Relaxed structures: P42/mnm CrO2(101) on Pm-3m TmTl(111)

2 cells of CrO2(101) on 2 of TmTl(111), with [10-1] along [10-1]; the film is strained by +3.0% and −0.8% in the plane and −1.3% along its normal. The learned potential PET-MAD placed the film on the substrate, for up to three pairs of terminations. DFT then relaxed up to 6 Å on each side of the interface, with the rest of the substrate held and the rest of the film rigid, and the same atoms of each slab alone.

The interface (20 Cr, 40 O, 12 Tl and 12 Tm atoms), relaxed in r2SCAN+rVV10:
84
Lattice="5.243 0 0 0 9.0811 0 0 0 38.4" pbc="T T F"
Tl 0.002 3.034 6.714
Tl 2.623 7.574 6.714
Tm 2.623 1.516 7.656
Tm 0.002 6.056 7.656
Tl 5.239 0 8.564
Tl 2.618 4.541 8.564
Tm 5.24 3.026 9.912
Tm 2.618 7.566 9.912
Tl 2.622 1.516 10.98
Tl 0.001 6.056 10.98
Tm 0 0 12.109
Tm 2.622 4.54 12.109
Tl 0 3.027 13.179
Tl 2.622 7.568 13.179
Tm 2.612 1.45 14.164
Tm 5.242 6.097 14.185
Tl 2.62 4.611 15.332
Tl 5.22 8.963 15.428
Tm 5.238 3.171 16.277
Tm 2.588 7.451 16.647
Tl 2.602 1.592 17.223
Tl 5.212 6.163 17.872
Tm 2.617 4.203 18.85
Tm 5.204 0.481 18.862
O 1.338 0.158 20.295
O 3.974 4.481 20.313
O 1.368 4.877 20.3
O 3.975 8.841 20.288
Cr 2.795 1.067 21.212
Cr 0.181 3.563 21.22
Cr 2.818 5.714 21.333
Cr 0.195 8.011 21.324
O 4.42 2.042 21.682
O 1.799 2.589 21.703
O 4.417 6.601 21.864
O 1.791 7.121 21.864
O 2.998 0.296 22.831
O 0.379 4.344 22.835
O 2.999 4.834 22.862
O 0.378 8.889 22.854
Cr 4.522 1.222 23.544
Cr 1.901 3.415 23.547
Cr 4.542 5.736 23.599
Cr 1.919 7.985 23.596
O 0.847 2.044 24.236
O 3.467 2.591 24.236
O 0.849 6.596 24.274
O 3.468 7.124 24.274
O 4.621 0.322 25.224
O 2 4.316 25.226
O 4.629 4.848 25.246
O 2.008 8.872 25.244
Cr 0.928 1.184 25.956
Cr 3.55 3.454 25.956
Cr 0.928 5.724 25.956
Cr 3.55 7.995 25.956
O 2.446 2.08 26.682
O 5.067 2.558 26.682
O 2.446 6.62 26.682
O 5.067 7.098 26.682
O 1.006 0.287 27.629
O 3.627 4.35 27.629
O 1.006 4.828 27.629
O 3.627 8.891 27.629
Cr 2.524 1.184 28.356
Cr 5.145 3.454 28.356
Cr 2.524 5.724 28.356
Cr 5.145 7.995 28.356
O 4.041 2.08 29.082
O 1.42 2.558 29.082
O 4.041 6.62 29.082
O 1.42 7.098 29.082
O 2.601 0.287 30.029
O 5.223 4.35 30.029
O 2.601 4.828 30.029
O 5.223 8.891 30.029
Cr 4.119 1.184 30.756
Cr 1.498 3.454 30.756
Cr 4.119 5.724 30.756
Cr 1.498 7.995 30.756
O 0.394 2.08 31.482
O 3.015 2.558 31.482
O 0.394 6.62 31.482
O 3.015 7.098 31.482

The strained slab of P42/mnm CrO2(101) alone (20 Cr and 40 O atoms), relaxed in r2SCAN+rVV10:
60
Lattice="5.243 0 0 0 9.0811 0 0 0 25.6" pbc="T T F"
O 1.33 0.179 7.361
O 3.947 4.407 7.363
O 1.331 4.72 7.361
O 3.947 8.948 7.363
Cr 2.69 1.001 8.097
Cr 0.068 3.59 8.096
Cr 2.69 5.542 8.097
Cr 0.068 8.131 8.096
O 4.4 2.081 8.662
O 1.78 2.512 8.661
O 4.4 6.622 8.663
O 1.78 7.053 8.661
O 2.884 0.29 9.724
O 0.26 4.298 9.725
O 2.884 4.831 9.724
O 0.26 8.838 9.726
Cr 4.442 1.21 10.403
Cr 1.82 3.381 10.403
Cr 4.442 5.751 10.403
Cr 1.82 7.921 10.403
O 0.753 2.023 11.105
O 3.376 2.57 11.104
O 0.752 6.564 11.105
O 3.377 7.111 11.104
O 4.521 0.295 12.079
O 1.899 4.295 12.079
O 4.52 4.837 12.079
O 1.899 8.836 12.08
Cr 0.825 1.161 12.8
Cr 3.446 3.431 12.8
Cr 0.825 5.701 12.8
Cr 3.446 7.971 12.8
O 2.343 2.057 13.526
O 4.964 2.535 13.526
O 2.343 6.597 13.526
O 4.964 7.075 13.526
O 0.903 0.264 14.474
O 3.524 4.327 14.474
O 0.903 4.805 14.474
O 3.524 8.867 14.474
Cr 2.42 1.161 15.2
Cr 5.042 3.431 15.2
Cr 2.42 5.701 15.2
Cr 5.042 7.971 15.2
O 3.938 2.057 15.926
O 1.317 2.535 15.926
O 3.938 6.597 15.926
O 1.317 7.075 15.926
O 2.498 0.264 16.874
O 5.12 4.327 16.874
O 2.498 4.805 16.874
O 5.12 8.867 16.874
Cr 4.016 1.161 17.6
Cr 1.394 3.431 17.6
Cr 4.016 5.701 17.6
Cr 1.394 7.971 17.6
O 0.291 2.057 18.326
O 2.912 2.535 18.326
O 0.291 6.597 18.326
O 2.912 7.075 18.326

The interface (20 Cr, 40 O, 12 Tl and 12 Tm atoms), relaxed in r2SCAN+rVV10:
84
Lattice="5.243 0 0 0 9.0811 0 0 0 38.4" pbc="T T F"
Tm 0.002 0 6.927
Tm 2.623 4.541 6.927
Tl 0.002 3.027 7.45
Tl 2.624 7.567 7.45
Tm 2.622 1.512 8.845
Tm 0.001 6.053 8.845
Tl 0.001 0 10.044
Tl 2.622 4.541 10.044
Tm 5.242 3.025 11.055
Tm 2.62 7.566 11.055
Tl 2.622 1.514 12.212
Tl 0 6.054 12.212
Tm 0 0 13.282
Tm 2.622 4.54 13.282
Tl 5.198 3.005 14.347
Tl 2.67 7.569 14.361
Tm 2.571 1.54 15.538
Tm 0.058 6.061 15.479
Tl 5.209 0.039 16.324
Tl 2.669 4.608 16.321
Tl 3.863 1.831 18.444
Tl 3.882 6.451 18.414
Tm 1.221 3.777 19.096
Tm 1.258 8.309 19.123
O 0.128 0.699 19.986
O 0.122 5.248 19.959
O 2.734 0.265 20.079
O 2.719 4.749 20.079
Cr 4.168 3.872 20.995
Cr 4.171 8.409 20.996
Cr 1.605 1.442 21.13
Cr 1.619 5.966 21.109
O 0.688 3.04 21.173
O 0.688 7.567 21.163
O 3.23 2.392 21.599
O 3.224 6.927 21.602
O 4.523 0.16 22.591
O 4.519 4.703 22.59
O 1.891 0.612 22.67
O 1.883 5.163 22.668
Cr 3.417 1.548 23.368
Cr 0.774 3.803 23.373
Cr 3.413 6.09 23.367
Cr 0.773 8.341 23.375
O 4.983 2.389 24.004
O 2.338 2.922 24.046
O 4.982 6.929 24.004
O 2.337 7.461 24.048
O 0.88 0.115 25.012
O 3.512 0.653 25.015
O 0.879 4.656 25.012
O 3.514 5.191 25.013
Cr 5.056 1.523 25.737
Cr 2.434 3.793 25.737
Cr 5.056 6.063 25.737
Cr 2.434 8.333 25.737
O 1.331 2.419 26.463
O 3.952 2.897 26.463
O 1.331 6.959 26.463
O 3.952 7.437 26.463
O 2.512 0.148 27.411
O 5.134 0.626 27.411
O 2.512 4.689 27.411
O 5.134 5.167 27.411
Cr 1.408 1.523 28.137
Cr 4.03 3.793 28.137
Cr 1.408 6.063 28.137
Cr 4.03 8.333 28.137
O 2.926 2.419 28.863
O 0.304 2.897 28.863
O 2.926 6.959 28.863
O 0.304 7.437 28.863
O 4.107 0.148 29.811
O 1.486 0.626 29.811
O 4.107 4.689 29.811
O 1.486 5.167 29.811
Cr 3.004 1.523 30.537
Cr 0.382 3.793 30.537
Cr 3.004 6.063 30.537
Cr 0.382 8.333 30.537
O 4.521 2.419 31.263
O 1.9 2.897 31.263
O 4.521 6.959 31.263
O 1.9 7.437 31.263
